Relaxed surfaces of VO2 (C2/m)

Miller indices refer to the conventional cell with roughly a = 12.0 Å, b = 3.7 Å, c = 6.4 Å, beta = 107.0°. A slab's termination, or an adsorbate's site, needn't be the most stable one. Unless it was free, the lattice is the bulk crystal's, which may come from another functional.

A (001) slab (16 O and 8 V atoms, net moment 8 μB), relaxed in r2SCAN:
24
Lattice="3.6554 0 0 -1.8277 5.9988 0 0 0 25.3135" pbc="T T F"
O 0 0.012 7.371
O 1.828 2.239 7.483
O 0 3.817 7.494
V 0 1.785 7.867
V 1.828 4.295 7.86
O 0 1.685 9.545
O 1.828 4.378 9.498
V 0 1.835 11.385
O 0 3.866 11.382
V 1.828 4.251 11.436
O 1.828 2.171 11.737
O 0 0.027 11.852
O 1.828 4.127 13.461
O 0 1.984 13.577
O 1.828 0.289 13.931
V 1.828 2.319 13.929
V 1.828 5.902 13.877
O 1.828 2.469 15.768
O 1.828 5.775 15.816
V 1.828 2.37 17.446
V 1.828 5.859 17.453
O 1.828 0.337 17.82
O 0 1.916 17.83
O 1.828 4.143 17.942

A (001) slab (32 O and 16 V atoms, net moment 16 μB), relaxed in r2SCAN:
48
Lattice="6.271 0 0 2.1307 6.9934 0 0 0 26.8146" pbc="T T F"
O 4.204 2.535 7.193
O 5.268 6.03 7.193
V 4.499 2.444 8.725
V 5.564 5.941 8.724
O 6.481 1.841 8.752
O 7.547 5.336 8.752
O 4.313 0.59 9.213
V 7.325 3.494 9.199
O 5.379 4.087 9.216
V 8.39 6.99 9.198
O 2.87 2.941 9.456
O 3.935 6.437 9.457
O 6.216 0.01 11.047
O 7.282 3.507 11.047
O 4.755 2.366 11.31
O 5.821 5.863 11.311
V 2.803 2.961 11.43
V 3.868 6.458 11.43
O 2.621 1.106 11.558
O 3.687 4.603 11.557
V 4.507 0.531 11.754
V 5.572 4.028 11.753
O 4.739 0.46 13.373
O 2.587 3.028 13.393
O 5.804 3.957 13.372
O 3.652 6.523 13.394
V 2.82 2.956 15.013
V 3.884 6.453 15.013
O 4.705 2.382 15.208
O 5.77 5.878 15.209
V 4.522 0.526 15.336
V 5.588 4.023 15.337
O 2.571 1.121 15.456
O 3.636 4.618 15.456
O 1.11 3.477 15.719
O 2.175 6.974 15.719
O 4.456 0.546 17.31
O 5.522 4.044 17.31
O 3.013 2.897 17.552
V 1.066 3.49 17.567
O 4.077 6.394 17.552
V 2.132 6.987 17.568
V 2.828 1.043 18.041
O 0.844 1.648 18.014
V 3.892 4.54 18.042
O 1.911 5.142 18.015
O 3.124 0.954 19.572
O 4.187 4.448 19.574

A (100) slab (16 O and 8 V atoms, net moment 8 μB), relaxed in r2SCAN:
24
Lattice="3.6554 0 0 0 6.439 0 0 0 24.6596" pbc="T T F"
O 0 0.501 7.315
O 0 3.384 7.782
V 0 5.415 8.031
O 1.828 5.185 8.416
V 0 1.963 8.634
O 1.828 1.603 9.136
O 0 6.01 9.799
V 1.828 5.707 10.276
O 0 2.397 10.547
O 1.828 4.254 11.004
V 1.828 2.317 11.086
O 1.828 0.493 11.667
O 1.828 2.51 12.992
V 1.828 0.686 13.573
O 1.828 5.188 13.656
O 0 0.606 14.112
V 1.828 3.735 14.383
O 0 3.432 14.861
O 1.828 1.401 15.524
V 0 1.04 16.026
O 1.828 4.257 16.243
V 0 4.027 16.629
O 0 6.058 16.878
O 0 2.502 17.345

A (110) slab (24 O and 12 V atoms, net moment 12 μB), relaxed in r2SCAN:
36
Lattice="6.271 0 0 -1.764 6.1927 0 0 0 24.0516" pbc="T T F"
O 1.14 4.41 7.284
O 4.806 0.172 7.845
O 2.75 2.26 7.771
V 2.831 4.449 7.948
O 4.654 3.822 7.984
V 4.568 1.793 8.344
V 0.069 4.274 8.686
O 0.139 2.263 8.782
O 1.61 0.001 8.904
V 1.797 1.623 9.167
O 2.057 4.118 9.546
O 3.704 1.627 9.906
O -0.164 4.182 10.663
O 1.574 1.889 11.068
V 1.705 4.292 11.403
O 1.888 5.903 11.675
V 3.458 1.637 11.832
O 3.407 3.599 11.836
O 5.24 1.987 12.215
V -1.082 3.949 12.219
O -1.276 5.875 12.376
V 0.671 1.294 12.649
O 0.802 3.697 12.984
O 2.54 1.404 13.389
O 4.943 3.959 14.145
O 0.319 1.468 14.505
V 0.579 3.962 14.885
O 0.766 5.585 15.147
O 2.237 3.323 15.27
V 2.307 1.312 15.366
V 4.079 3.792 15.708
V 5.816 1.137 16.104
O 3.994 1.763 16.068
O 3.842 5.414 16.206
O -0.373 3.325 16.281
O 1.236 1.175 16.768

A (010) slab (48 O and 24 V atoms, net moment 24 μB), relaxed in r2SCAN:
72
Lattice="6.439 0 0 -3.0031 11.495 0 0 0 23.6985" pbc="T T F"
O 4.276 0.586 7.016
O -0.84 10.909 7.016
O 0.575 1.588 7.129
O 2.861 9.907 7.129
O 3.155 2.749 7.236
O -0.771 3.932 7.163
O 4.207 7.563 7.163
O 0.281 8.745 7.236
V 5.208 2.265 7.341
V -1.772 9.23 7.341
V 2.19 1.181 7.465
V 1.246 10.314 7.465
O 1.305 4.12 8.935
V -0.574 4.59 8.906
O 3.884 5.056 8.93
O -0.448 6.439 8.93
V 4.01 6.905 8.906
O 2.131 7.374 8.935
V 2.833 3.468 9.022
V 0.603 8.027 9.022
O 4.962 2.536 9.114
O -1.526 8.959 9.114
O 2.306 1.346 9.153
O 1.13 10.149 9.153
O -0.625 4.152 10.787
O 4.061 7.343 10.787
O 3.064 3.027 10.906
O 0.372 8.468 10.906
O 0.436 1.534 10.99
V 5.364 2.202 10.973
V -1.928 9.293 10.973
O 2.999 9.96 10.99
O 4.249 0.699 11.104
O -0.813 10.796 11.104
V 2.324 1.151 11.152
V 1.112 10.344 11.152
V -0.606 4.596 12.546
V 4.042 6.899 12.546
O 3.908 5.049 12.595
O -0.472 6.446 12.595
V 2.793 3.546 12.725
O 1.282 4.213 12.709
O 2.154 7.282 12.709
V 0.643 7.949 12.725
O 5.093 2.72 12.792
O -1.657 8.775 12.792
O 2.343 1.596 12.911
O 1.093 9.899 12.911
O -0.588 4.402 14.545
O 4.024 7.093 14.545
O 3.195 3.212 14.584
O 0.241 8.283 14.584
V 5.324 2.28 14.676
V -1.888 9.215 14.676
O 4.273 0.691 14.768
V 2.292 1.157 14.792
O 0.413 1.627 14.764
O 3.023 9.868 14.764
V 1.144 10.338 14.792
O -0.837 10.804 14.768
V -0.472 4.567 16.234
V 3.908 6.928 16.234
V 2.949 3.483 16.357
V 0.487 8.012 16.357
O 2.489 1.815 16.536
O 5.002 2.998 16.463
O -1.566 8.497 16.463
O 0.947 9.68 16.536
O 1.143 4.159 16.569
O 2.293 7.336 16.569
O 3.881 5.162 16.682
O -0.445 6.333 16.682
